Relaxed crystal structures

Ti6GaC3 (P21/m), relaxed in r2SCAN:
{"group": "P2_1/m", "cell": {"a": 8.971, "b": 3.061, "c": 9.833, "beta": 103.33}, "sites": [["Ti", "2e", 0.024, 0.25, 0.1293], ["Ti", "2e", 0.1776, 0.25, 0.7445], ["Ti", "2e", 0.3075, 0.25, 0.2918], ["Ti", "2e", 0.4212, 0.25, 0.5858], ["Ti", "2e", 0.7081, 0.25, 0.9727], ["Ti", "2e", 0.8823, 0.25, 0.5409], ["Ga", "2e", 0.5485, 0.25, 0.1737], ["C", "2e", 0.1326, 0.25, 0.9487], ["C", "2e", 0.6522, 0.25, 0.5635], ["C", "2e", 0.9808, 0.25, 0.3475]]}

V6AlGe (Pm-3), relaxed in r2SCAN:
{"group": "Pm-3", "cell": {"a": 4.759}, "sites": [["V", "6f", 0.2499, 0, 0.5], ["Al", "1a", 0, 0, 0], ["Ge", "1b", 0.5, 0.5, 0.5]]}

Y13Co2 (C2/m), relaxed in r2SCAN:
{"group": "C2/m", "cell": {"a": 12.577, "b": 3.655, "c": 20.421, "beta": 105.53}, "sites": [["Y", "2a", 0, 0, 0], ["Y", "4i", 0.3076, 0, 0.0763], ["Y", "4i", 0.6312, 0, 0.1574], ["Y", "4i", 0.926, 0, 0.2275], ["Y", "4i", 0.6701, 0, 0.3325], ["Y", "4i", 0.4149, 0, 0.3743], ["Y", "4i", 0.1298, 0, 0.4847], ["Co", "4i", 0.2616, 0, 0.2516]]}

Mn5Ge (Cmmm), relaxed in revTPSS:
{"group": "Cmmm", "cell": {"a": 3.601, "b": 10.443, "c": 3.701}, "sites": [["Mn", "2a", 0, 0, 0], ["Mn", "4i", 0, 0.3301, 0], ["Mn", "4j", 0, 0.1713, 0.5], ["Ge", "2c", 0.5, 0, 0.5]]}

Ti3V2Mn3 (Immm), relaxed in r2SCAN:
{"group": "Immm", "cell": {"a": 3.001, "b": 4.317, "c": 16.821}, "sites": [["Ti", "2a", 0, 0, 0], ["Ti", "4j", 0.5, 0, 0.3799], ["V", "4i", 0, 0, 0.2415], ["Mn", "2c", 0.5, 0.5, 0], ["Mn", "4j", 0.5, 0, 0.1293]]}

Ti3V2Mn3 (R3m), relaxed in r2SCAN:
{"group": "R3m", "cell": {"a": 4.289, "c": 21.288}, "sites": [["V", "3a", 0, 0, 0], ["V", "3a", 0, 0, 0.1223], ["Ti", "3a", 0, 0, 0.2508], ["Mn", "3a", 0, 0, 0.375], ["Ti", "3a", 0, 0, 0.5034], ["Mn", "3a", 0, 0, 0.6289], ["Ti", "3a", 0, 0, 0.7559], ["Mn", "3a", 0, 0, 0.8821]]}

Sr5Mn2N6 (C2/c), relaxed in r2SCAN:
{"group": "C2/c", "cell": {"a": 10.217, "b": 6.693, "c": 13.211, "beta": 101.85}, "sites": [["Sr", "4e", 0, 0.1236, 0.25], ["Sr", "8f", 0.0636, 0.2358, 0.9972], ["Sr", "8f", 0.1587, 0.4052, 0.7163], ["Mn", "8f", 0.2281, 0.3878, 0.4332], ["N", "8f", 0.062, 0.4546, 0.374], ["N", "8f", 0.1494, 0.0434, 0.6424], ["N", "8f", 0.2182, 0.0619, 0.4335]]}
